Relaxed structures from a DFT study of interstitial H near the interface of amorphous Al2O3 on amorphous In3GaZn2O8

They can include metastable forms and reference structures, such as a clean host or a free molecule. Learned potentials proposed many of the starting structures, and made any amorphous part.

A periodic cell (Al52Ga10HIn30O158Zn20, charge +1), relaxed in r2SCAN:
271
Lattice="11 0 0 0 11 0 0 0 26.1985" pbc="T T T"
O 0.343 10.067 0.222
O 7.548 9.475 0.26
In 8.254 3.519 0.411
O 5.555 7.161 0.638
In 2.566 3.747 0.655
Zn 6.941 0.236 0.825
Zn 3.609 0.338 0.787
O 9.233 5.186 1.027
Ga 5.742 5.271 1.06
In 3.48 7.454 1.116
In 9.404 9.109 1.094
O 5.988 3.196 1.167
O 1.328 7.732 1.174
O 3.864 5.218 1.432
In 0.098 6.032 1.433
Zn 0.058 2.432 1.635
O 9.192 2.241 1.729
O 3.283 9.673 1.752
O 3.304 2.037 1.928
Zn 1.347 9.714 1.968
O 1.05 3.985 2.288
O 5.855 0.113 2.448
O 9.451 7.497 2.43
O 0.872 0.797 2.569
O 8.859 10.521 2.588
Zn 8.461 5.736 2.727
In 5.343 2.125 2.806
O 6.528 5.63 2.778
O 3.949 7.261 3.183
Zn 4.133 5.185 3.428
Ga 10.337 0.106 3.505
Ga 2.346 1.542 3.481
Zn 8.876 2.735 3.548
O 0.575 6.519 3.642
O 0.251 9.448 3.646
In 4.293 9.457 3.582
O 7.171 1.967 3.96
O 9.444 4.512 4.03
Ga 10.2 7.745 4.14
O 4.71 3.521 4.228
O 6.159 8.924 4.23
In 7.27 10.699 4.159
O 3.537 0.362 4.295
In 0.65 4.442 4.331
Zn 2.322 7.126 4.301
O 10.056 1.504 4.621
In 6.414 6.888 4.588
O 2.664 5.295 4.842
O 1.777 2.577 4.902
O 8.544 7.132 5.037
O 2.966 8.711 5.245
Zn 1.2 9.496 5.372
In 6.322 2.873 5.644
O 8.83 10.162 5.6
O 6.847 4.992 5.705
O 10.854 8.114 5.925
O 6.326 0.488 5.996
Zn 4.297 0.492 6.062
In 8.96 5.01 6.068
In 3.155 3.875 6.179
O 0.109 4.833 6.332
O 5.194 6.956 6.323
In 9.167 1.045 6.477
Zn 1.193 1.579 6.526
O 4.517 2.37 6.632
O 8.153 2.954 6.759
In 8.87 8.413 6.862
O 1.263 10.648 6.87
Zn 0.397 6.568 7.067
In 3.887 8.259 7.152
Zn 5.874 5.479 7.341
O 10.646 1.884 7.576
O 9.37 6.441 7.672
O 4.29 10.306 7.656
O 2.125 2.858 7.751
O 1.8 7.747 7.891
In 6.422 10.763 8.007
O 4.186 4.721 8.112
O 7.178 8.754 8.051
Ga 0.954 9.461 8.207
O 8.342 0.56 8.381
In 4.009 2.57 8.705
O 10.193 9.184 8.8
O 5.939 1.727 8.934
In 7.791 2.768 8.854
O 6.847 4.81 8.942
In 0.397 3.021 9.094
Zn 8.651 5.604 9.259
O 4.335 8.028 9.309
O 9.473 3.854 9.697
Zn 2.349 7.471 9.83
O 1.813 9.667 9.846
In 3.933 10.134 9.887
O 3.214 1.129 10.045
In 6.584 8.204 9.982
In 9.288 0.061 10.136
In 4.878 5.19 10.072
O 6.043 10.245 10.214
Ga 10.185 8.061 10.332
O 10.827 1.384 10.44
O 8.535 7.207 10.423
O 1.846 3.71 10.453
O 0.567 6.911 10.59
Zn 1.424 0.388 10.685
O 4.629 3.259 10.784
Zn 5.984 1.616 10.93
O 7.965 1.653 10.867
O 3.22 6.224 11.148
O 6.04 6.501 11.174
Ga 3.009 2.593 11.485
O 9.894 9.523 11.517
In 9.27 2.927 11.814
In 1.383 5.314 11.799
O 3.728 9.533 12.02
Zn 7.914 6.364 12.138
O 2.056 1.226 12.347
In 4.511 7.498 12.296
O 10.859 4.004 12.424
O 7.996 4.509 12.567
O 6.275 8.605 12.647
O 5.273 1.242 12.682
Zn 5.523 10.364 12.793
O 2.879 3.835 13.032
O 9.974 1.409 13.321
Ga 9.934 8.949 13.291
O 8.709 7.558 13.488
Ga 0.77 1.345 13.616
H 2.221 3.419 13.651
O 0.641 8.338 13.69
In 2.46 9.449 13.654
O 0.974 5.62 13.996
O 3.438 7.492 14.015
O 5.708 3.93 14.14
Ga 5.878 2.075 14.184
Al 10.941 4.219 14.152
Al 7.557 4.223 14.256
Zn 3.977 4.628 14.394
O 7.681 2.424 14.48
In 7.148 8.52 14.571
O 1.284 10.902 14.604
O 1.014 2.881 14.654
O 6.361 10.469 14.666
O 9.421 9.908 14.813
Al 0.775 7.063 14.92
O 9.436 4.512 14.995
In 9.094 1.06 15.223
O 7.281 5.71 15.333
O 3.082 9.39 15.706
O 10.233 7.239 15.826
O 5.236 1.595 15.907
O 4.078 5.791 15.944
Al 8.968 5.984 15.942
Al 3.66 7.651 15.872
O 5.642 7.705 15.942
O 1.936 6.888 16.202
Al 6.127 0.079 16.284
O 3.02 3.547 16.265
Al 9.793 8.944 16.3
Al 1.836 10.516 16.297
Al 5.804 5.883 16.415
Al 1.249 2.652 16.468
O 10.408 2.092 16.609
O 8.108 8.446 16.617
Al 2.362 5.2 16.703
O 7.813 0.39 16.801
O 2.069 1.154 16.868
Al 4.543 2.884 16.958
O 0.649 4.324 16.971
O 0.294 9.713 16.952
O 5.76 4.187 17.203
Al 9.798 3.584 17.386
O 5.495 9.862 17.394
O 8.893 5.159 17.508
Al 6.562 8.304 17.492
O 8.063 2.877 17.821
O 3.851 7.765 17.865
O 6.633 6.432 17.969
Al 7.284 4.446 18.114
O 2.594 10.268 18.203
Al 7.913 1.228 18.357
Al 4.093 9.417 18.361
O 4.211 2.052 18.454
O 2.536 5.314 18.453
Al 2.544 1.152 18.716
Al 0.832 9.633 18.694
O 1.433 2.598 18.802
Al 2.71 6.975 18.962
Al 1.116 4.385 19.129
O 6.465 0.626 19.177
O 10.209 3.509 19.177
O 1.33 8.014 19.173
O 6.83 8.579 19.248
O 10.153 9.113 19.296
O 9.337 0.896 19.362
O 0.037 5.769 19.451
O 0.801 0.232 19.564
Al 10.892 1.869 19.551
Al 7.21 6.841 19.695
O 7.503 4.758 19.865
Al 10.661 7.457 19.924
Al 5.072 1.578 19.977
Al 9.43 5.057 19.969
O 8.92 6.829 20.04
O 4.523 9.388 20.148
Al 6.37 10.025 20.306
Al 9.469 10.373 20.281
O 3.349 0.91 20.4
O 3.426 6.8 20.559
O 1.834 4.333 20.918
O 5.927 6.423 20.87
O 5.907 2.868 20.973
O 7.96 10.249 21.088
O 0.435 1.928 21.285
Al 6.126 4.668 21.328
Al 4.816 7.794 21.311
O 5.556 0.4 21.398
Al 0.947 0.213 21.484
Al 3.786 10.517 21.494
O 9.832 4.65 21.644
O 0.141 7.449 21.637
O 2.071 9.847 21.557
Al 2.936 5.524 21.664
O 10.403 10.428 21.753
O 6.156 8.818 21.973
Al 1.363 3.116 22.111
O 4.354 4.599 22.218
Al 6.494 1.709 22.314
Al 1.688 8.177 22.407
Al 0.098 5.777 22.546
O 3.611 8.285 22.597
O 8.158 2.301 22.701
Al 7.541 9.596 22.674
O 7.171 4.871 22.835
O 1.875 6.323 22.823
O 2.756 2.428 23.016
Al 8.805 4.1 22.986
O 3.969 10.928 23.309
O 1.006 0.438 23.446
O 0.629 4.066 23.352
Al 10.431 10.01 23.449
Al 4.131 3.421 23.528
O 8.959 8.91 23.488
O 7.015 0.097 23.587
O 5.575 2.406 23.7
O 9.801 5.898 23.785
Al 2.64 0.875 23.899
O 0.727 8.82 23.876
O 4.976 6.434 24.098
Al 6.527 5.763 24.248
Al 4.114 7.904 24.228
Al 8.52 1.5 24.273
Al 9.218 7.387 24.438
Al 5.395 10.802 24.367
O 9.818 0.328 24.586
O 9.326 3.365 24.614
O 5.357 9.096 24.832
O 7.524 7.117 24.859
Al 0.053 3.857 24.982
O 3.992 3.393 25.312
Al 0.518 0.611 25.38
O 2.789 8.043 25.363
O 2.337 0.622 25.575
Al 5.672 2.59 25.606
O 6.573 4.603 25.587
Al 0.996 8.409 25.639
O 7.445 1.786 25.671
O 5.174 0.766 25.846
O 10.24 7.769 25.819
Al 6.521 8.213 25.845
O 0.447 2.337 25.876
O 1.004 4.959 25.986

A periodic cell (Al52Ga10HIn30O158Zn20, charge -1), relaxed in r2SCAN:
271
Lattice="11 0 0 0 11 0 0 0 26.1985" pbc="T T T"
O 7.55 9.478 0.244
O 0.34 10.07 0.208
In 8.246 3.526 0.396
In 2.56 3.744 0.65
O 5.553 7.17 0.637
Zn 6.956 0.243 0.818
Zn 3.606 0.337 0.777
O 9.229 5.186 1.019
Ga 5.737 5.276 1.054
In 3.472 7.456 1.104
In 9.406 9.111 1.077
O 5.977 3.191 1.152
O 1.32 7.735 1.157
O 3.859 5.22 1.42
In 0.094 6.031 1.418
Zn 0.05 2.406 1.631
O 9.18 2.242 1.706
O 3.278 9.674 1.74
O 3.295 2.033 1.914
Zn 1.343 9.723 1.962
O 1.044 3.966 2.268
O 5.861 0.108 2.426
O 9.456 7.494 2.401
O 0.867 0.783 2.574
O 8.861 10.523 2.564
Zn 8.467 5.729 2.731
In 5.336 2.116 2.795
O 6.534 5.634 2.758
O 3.934 7.262 3.166
Zn 4.133 5.189 3.429
Ga 10.323 0.081 3.53
Ga 2.345 1.54 3.479
Zn 8.87 2.731 3.532
O 0.577 6.502 3.604
O 0.253 9.434 3.633
In 4.286 9.451 3.575
O 7.164 1.971 3.936
O 9.45 4.503 4.019
Ga 10.204 7.729 4.114
In 7.271 10.701 4.149
O 4.722 3.525 4.199
O 6.157 8.922 4.216
O 3.569 0.376 4.268
In 0.657 4.427 4.316
Zn 2.314 7.115 4.297
O 10.049 1.513 4.599
In 6.428 6.883 4.582
O 2.661 5.28 4.824
O 1.779 2.575 4.893
O 8.552 7.129 4.997
O 2.936 8.722 5.212
Zn 1.175 9.494 5.394
O 8.88 10.17 5.54
In 6.315 2.882 5.63
O 6.869 4.999 5.681
O 10.856 8.089 5.89
Zn 4.327 0.498 6.047
O 6.364 0.493 5.979
In 8.975 4.978 6.077
In 3.139 3.901 6.223
O 5.111 6.88 6.231
O 0.131 4.856 6.301
In 9.175 1.049 6.474
Zn 1.178 1.602 6.54
O 4.516 2.373 6.609
O 8.129 2.951 6.742
In 8.9 8.411 6.833
O 1.14 10.67 6.875
Zn 0.394 6.571 7.081
In 3.891 8.245 7.106
Zn 5.87 5.478 7.322
O 10.601 2.079 7.476
O 4.32 10.275 7.576
O 9.376 6.424 7.653
O 2.13 2.831 7.755
O 1.782 7.771 7.861
O 7.152 8.691 7.906
In 6.45 10.733 7.989
O 4.172 4.705 8.062
Ga 0.934 9.483 8.24
O 8.379 0.525 8.361
In 4.005 2.507 8.708
O 10.172 9.155 8.787
O 5.975 1.71 8.907
In 7.806 2.788 8.852
O 6.84 4.826 8.9
In 0.373 3.039 9.111
O 4.399 7.991 9.187
Zn 8.649 5.604 9.263
O 9.455 3.877 9.729
Zn 2.238 7.528 9.818
In 6.552 8.094 9.841
O 3.298 0.982 9.915
O 1.828 9.615 9.858
In 3.996 10.045 9.885
In 4.739 5.211 10.045
O 6.13 10.142 10.133
In 9.288 0.092 10.171
O 10.917 1.301 10.3
O 1.789 3.838 10.385
O 8.479 7.208 10.407
Ga 10.117 8.082 10.354
Zn 1.567 0.456 10.643
O 0.475 6.92 10.609
O 4.569 3.241 10.716
O 8.013 1.708 10.824
Zn 5.974 1.588 10.873
O 3.163 6.368 11.034
O 5.988 6.455 11.124
O 9.843 9.539 11.531
Ga 2.932 2.917 11.613
In 9.192 2.981 11.924
In 1.338 5.401 11.874
O 3.798 9.51 12.015
Zn 7.832 6.446 12.175
O 2.091 1.404 12.272
In 4.487 7.409 12.343
O 10.852 3.968 12.489
O 5.64 1.127 12.631
O 8.027 4.605 12.693
O 6.276 8.45 12.714
O 2.885 4.301 12.809
Zn 5.644 10.275 12.819
O 10.027 1.428 13.32
Ga 9.937 9.005 13.325
O 8.752 7.581 13.507
Ga 0.856 1.486 13.606
In 2.514 9.483 13.656
O 0.644 8.434 13.755
O 0.8 5.729 14.018
O 3.383 7.549 14.029
H 3.938 2.269 14.115
Ga 5.623 2.152 14.187
Al 10.961 4.232 14.22
O 5.688 4.078 14.281
Al 7.465 4.22 14.323
O 7.599 2.43 14.462
Zn 3.73 4.103 14.455
In 7.153 8.431 14.623
O 1.377 10.992 14.55
O 6.346 10.345 14.724
O 1.003 2.917 14.761
O 9.414 9.956 14.842
Al 0.747 7.14 14.976
In 9.074 1.126 15.198
O 9.53 4.434 15.267
O 7.345 5.718 15.416
O 3.063 9.388 15.755
O 4.015 5.764 15.942
O 10.213 7.296 15.902
Al 3.633 7.619 15.871
O 5.611 7.65 15.956
O 5.36 1.574 16.06
Al 9.002 5.998 16.053
O 1.906 6.9 16.249
Al 6.188 0.041 16.302
Al 9.749 9.005 16.337
Al 1.821 10.544 16.254
O 3.026 3.515 16.37
Al 5.743 5.812 16.36
Al 1.243 2.644 16.537
O 10.409 2.061 16.684
Al 2.411 5.214 16.723
O 8.08 8.445 16.661
O 7.876 0.359 16.821
O 2.07 1.14 16.905
O 0.293 9.751 16.943
Al 4.57 2.84 17.018
O 0.678 4.334 17.061
Al 9.78 3.625 17.297
O 5.728 4.182 17.256
O 5.512 9.84 17.422
Al 6.516 8.253 17.504
O 8.907 5.217 17.647
O 8.043 2.916 17.783
O 3.848 7.768 17.89
O 6.599 6.405 17.986
Al 7.257 4.482 18.127
Al 7.912 1.265 18.334
Al 4.086 9.421 18.349
O 2.594 10.277 18.27
O 4.182 2.048 18.52
O 2.547 5.326 18.483
Al 2.534 1.143 18.741
Al 0.833 9.647 18.677
O 1.428 2.59 18.818
Al 2.692 6.989 18.965
O 10.198 3.522 19.146
Al 1.085 4.396 19.061
O 6.468 0.65 19.183
O 1.311 8.031 19.182
O 6.805 8.561 19.266
O 10.134 9.127 19.273
O 9.307 0.929 19.382
Al 10.867 1.891 19.525
O 0.039 5.791 19.46
O 0.762 0.234 19.566
Al 7.192 6.833 19.701
O 7.471 4.754 19.891
Al 9.421 5.064 19.903
Al 10.64 7.471 19.913
Al 5.058 1.574 20.003
O 8.903 6.837 20.046
O 4.522 9.399 20.157
Al 6.367 10.037 20.276
Al 9.463 10.393 20.263
O 3.313 0.914 20.459
O 3.408 6.825 20.57
O 1.816 4.341 20.91
O 5.911 6.427 20.889
O 5.888 2.868 20.994
O 7.954 10.237 21.074
O 0.413 1.932 21.279
Al 6.124 4.671 21.319
Al 4.81 7.807 21.303
O 5.555 0.396 21.404
Al 0.939 0.221 21.453
Al 3.769 10.501 21.5
O 9.812 4.66 21.608
Al 2.92 5.525 21.645
O 0.118 7.465 21.633
O 2.05 9.843 21.56
O 10.392 10.438 21.744
O 6.144 8.813 22.003
Al 1.35 3.121 22.088
O 4.339 4.608 22.22
Al 6.488 1.712 22.311
Al 1.674 8.176 22.391
Al 0.079 5.776 22.502
O 3.602 8.301 22.597
O 8.151 2.305 22.693
Al 7.537 9.598 22.659
O 7.161 4.87 22.838
O 1.856 6.327 22.808
O 2.737 2.438 23.02
Al 8.804 4.113 22.963
O 0.606 4.064 23.333
O 3.959 10.93 23.312
O 0.993 0.438 23.447
Al 10.43 10.018 23.434
Al 4.12 3.423 23.519
O 8.956 8.918 23.48
O 7.015 0.101 23.583
O 5.564 2.405 23.699
O 9.787 5.899 23.758
Al 2.629 0.88 23.888
O 0.72 8.824 23.869
O 4.968 6.44 24.114
Al 6.52 5.769 24.241
Al 4.11 7.914 24.22
Al 8.514 1.505 24.261
Al 9.215 7.391 24.415
Al 5.392 10.804 24.358
O 9.808 0.331 24.58
O 9.317 3.372 24.602
O 7.521 7.123 24.848
O 5.347 9.104 24.837
Al 0.047 3.856 24.966
O 3.985 3.397 25.305
Al 0.511 0.613 25.364
O 2.784 8.047 25.354
O 2.331 0.63 25.568
Al 5.66 2.585 25.599
O 6.57 4.615 25.585
Al 0.99 8.411 25.626
O 7.439 1.789 25.66
O 5.169 0.766 25.838
O 10.235 7.767 25.8
Al 6.517 8.216 25.836
O 0.436 2.337 25.865
O 0.999 4.958 25.97

A periodic cell (Al52Ga10HIn30O158Zn20, net moment 1 μB), relaxed in r2SCAN:
271
Lattice="11 0 0 0 11 0 0 0 26.1985" pbc="T T T"
O 7.56 9.491 0.238
O 0.346 10.074 0.2
In 8.227 3.549 0.423
O 5.529 7.167 0.57
In 2.562 3.756 0.655
Zn 6.987 0.261 0.835
Zn 3.615 0.353 0.786
O 9.23 5.212 0.989
Ga 5.73 5.289 1.042
In 3.467 7.47 1.103
O 1.321 7.742 1.148
In 9.411 9.114 1.086
O 5.992 3.214 1.151
O 3.857 5.233 1.413
In 0.104 6.031 1.436
Zn 0.048 2.433 1.645
O 9.179 2.26 1.712
O 3.279 9.682 1.732
O 3.297 2.051 1.911
Zn 1.345 9.726 1.964
O 1.037 3.998 2.267
O 5.862 0.133 2.418
O 9.457 7.501 2.408
O 0.865 0.798 2.562
O 8.858 10.544 2.556
O 6.535 5.658 2.734
Zn 8.468 5.744 2.714
In 5.339 2.137 2.798
O 3.941 7.273 3.16
Zn 4.133 5.206 3.423
Ga 10.324 0.101 3.522
Ga 2.345 1.546 3.473
Zn 8.875 2.743 3.546
O 0.577 6.52 3.617
O 0.244 9.447 3.627
In 4.289 9.464 3.573
O 7.167 1.98 3.943
O 9.447 4.525 4.009
Ga 10.201 7.742 4.126
O 4.718 3.543 4.205
O 6.167 8.933 4.186
In 7.268 10.713 4.15
O 3.569 0.387 4.268
In 0.652 4.443 4.327
Zn 2.32 7.132 4.299
O 10.053 1.521 4.611
In 6.423 6.899 4.572
O 2.656 5.298 4.821
O 1.778 2.587 4.882
O 8.549 7.14 5.013
O 2.958 8.729 5.219
Zn 1.187 9.497 5.369
In 6.326 2.891 5.635
O 8.864 10.174 5.557
O 6.855 5.005 5.683
O 10.859 8.104 5.906
Zn 4.321 0.51 6.048
O 6.357 0.498 5.995
In 8.96 5.015 6.063
In 3.16 3.9 6.186
O 0.105 4.839 6.325
O 5.168 6.949 6.272
In 9.156 1.052 6.477
Zn 1.194 1.582 6.511
O 4.529 2.381 6.619
O 8.153 2.968 6.755
In 8.881 8.427 6.844
O 1.231 10.653 6.859
Zn 0.391 6.57 7.08
In 3.877 8.259 7.127
Zn 5.869 5.497 7.321
O 10.643 1.896 7.556
O 4.303 10.316 7.63
O 2.126 2.853 7.721
O 9.364 6.451 7.665
O 1.779 7.766 7.886
O 7.169 8.769 7.994
In 6.427 10.78 8.022
O 4.177 4.726 8.073
Ga 0.916 9.475 8.207
O 8.347 0.578 8.399
In 3.998 2.562 8.699
O 10.162 9.177 8.815
In 7.782 2.784 8.853
O 6.83 4.845 8.933
O 5.939 1.715 8.956
In 0.382 3.043 9.063
O 4.364 8.02 9.238
Zn 8.647 5.614 9.257
O 9.459 3.87 9.704
Zn 2.288 7.517 9.828
O 1.787 9.688 9.834
In 3.911 10.136 9.833
In 6.559 8.122 9.883
O 3.213 1.127 10.024
In 4.821 5.244 10.042
In 9.256 0.07 10.185
O 6.04 10.155 10.272
O 1.803 3.74 10.394
Ga 10.159 8.056 10.355
O 10.799 1.412 10.459
O 8.513 7.183 10.46
O 0.546 6.927 10.648
Zn 1.433 0.448 10.663
O 4.616 3.292 10.728
O 7.959 1.704 10.908
Zn 5.984 1.839 10.976
O 3.215 6.318 11.076
O 6.026 6.495 11.215
Ga 2.97 2.714 11.526
O 9.856 9.504 11.562
In 9.329 2.954 11.809
In 1.45 5.321 11.841
O 3.71 9.513 11.959
Zn 7.877 6.355 12.191
O 2.088 1.247 12.336
In 4.491 7.488 12.321
Zn 5.601 10.342 12.386
O 10.825 4.107 12.489
O 5.366 1.184 12.673
O 7.966 4.472 12.674
O 2.854 4.024 12.83
O 6.244 8.603 12.751
Ga 9.937 8.909 13.32
O 10.02 1.46 13.365
Ga 0.849 1.435 13.631
O 8.691 7.523 13.59
In 2.486 9.522 13.64
O 0.648 8.393 13.776
O 3.398 7.593 14.018
O 1.039 5.669 14.086
O 5.566 3.654 14.21
Al 7.28 4.113 14.232
Al 0.067 4.241 14.201
Ga 5.941 1.764 14.298
Zn 3.783 4.325 14.378
In 7.154 8.675 14.587
O 1.315 10.958 14.625
O 6.453 10.675 14.723
O 7.675 2.439 14.786
O 1.019 2.873 14.765
O 9.401 9.905 14.839
Al 0.804 7.105 14.987
In 9.215 1.062 15.267
O 9.716 4.493 15.308
O 7.262 5.573 15.323
O 3.113 9.428 15.743
O 4.059 5.773 15.83
Al 3.666 7.674 15.837
Al 8.942 6.004 15.898
O 10.242 7.25 15.89
O 5.657 7.686 15.92
O 5.282 1.551 16.096
O 3.05 3.527 16.309
O 1.967 6.94 16.279
Al 9.789 8.946 16.329
Al 1.845 10.526 16.302
Al 6.207 0.066 16.408
Al 5.756 5.867 16.35
Al 1.312 2.646 16.524
O 8.093 8.429 16.624
O 10.423 2.129 16.724
Al 2.454 5.238 16.687
H 7.448 2.654 16.832
O 7.91 0.357 16.895
O 2.088 1.139 16.936
Al 4.541 2.869 17.035
O 0.297 9.73 16.964
O 0.781 4.366 17.059
Al 10.017 3.829 17.168
O 5.704 4.222 17.219
O 5.527 9.815 17.41
O 8.829 5.166 17.51
Al 6.546 8.255 17.499
O 7.74 2.81 17.755
O 3.914 7.757 17.877
O 6.612 6.411 17.966
Al 7.217 4.564 18.122
O 2.603 10.249 18.26
Al 4.108 9.412 18.364
Al 7.894 1.158 18.45
O 4.174 2.075 18.548
O 2.657 5.328 18.454
Al 0.848 9.631 18.704
Al 2.512 1.135 18.779
O 1.427 2.63 18.827
O 10.055 3.487 19.037
Al 2.756 6.992 18.962
Al 1.241 4.419 19.109
O 6.416 0.58 19.189
O 1.336 7.99 19.153
O 6.843 8.557 19.257
O 10.168 9.107 19.309
O 9.306 0.91 19.429
O 0.07 5.721 19.427
O 0.782 0.268 19.528
Al 10.843 1.922 19.488
Al 7.222 6.842 19.712
O 7.486 4.724 19.865
Al 9.443 5.003 19.908
Al 10.678 7.423 19.89
Al 5.035 1.551 20.039
O 8.943 6.785 19.981
O 4.529 9.37 20.154
Al 6.354 9.99 20.331
Al 9.471 10.359 20.298
O 3.305 0.882 20.47
O 3.433 6.814 20.582
O 1.864 4.349 20.916
O 5.934 6.405 20.866
O 5.914 2.835 20.993
O 7.955 10.239 21.087
O 0.408 1.965 21.244
Al 6.129 4.643 21.326
Al 4.833 7.774 21.334
O 5.544 0.371 21.418
Al 0.943 0.252 21.453
O 2.013 9.832 21.512
Al 3.751 10.443 21.532
O 9.843 4.634 21.601
O 0.134 7.432 21.608
Al 2.952 5.533 21.683
O 10.404 10.458 21.752
O 6.179 8.793 21.971
Al 1.348 3.129 22.092
O 4.364 4.586 22.211
Al 6.509 1.676 22.338
Al 1.664 8.191 22.385
Al 0.095 5.78 22.52
O 3.612 8.379 22.571
O 8.165 2.314 22.699
Al 7.539 9.608 22.686
O 7.174 4.879 22.821
O 1.88 6.35 22.818
O 2.739 2.449 23.007
Al 8.815 4.133 22.969
O 0.623 4.088 23.337
O 3.946 10.939 23.322
O 1.006 0.459 23.416
Al 10.44 10.044 23.446
Al 4.131 3.411 23.52
O 8.969 8.935 23.481
O 6.995 0.106 23.57
O 5.567 2.394 23.697
O 9.768 5.91 23.729
Al 2.628 0.9 23.894
O 0.723 8.835 23.854
O 4.985 6.5 23.964
Al 6.512 5.791 24.216
Al 4.114 7.955 24.205
Al 8.572 1.579 24.286
Al 9.213 7.4 24.417
Al 5.386 10.835 24.37
O 9.829 0.361 24.582
O 9.335 3.387 24.6
O 7.515 7.14 24.83
O 5.359 9.127 24.82
Al 0.062 3.869 24.979
O 3.986 3.407 25.297
O 2.786 8.056 25.335
Al 0.519 0.626 25.394
O 2.332 0.642 25.569
Al 5.669 2.604 25.599
O 6.541 4.627 25.551
Al 0.992 8.416 25.622
O 7.453 1.812 25.655
O 5.173 0.792 25.845
O 10.239 7.778 25.788
Al 6.523 8.239 25.829
O 0.442 2.353 25.871
O 1.01 4.979 25.965
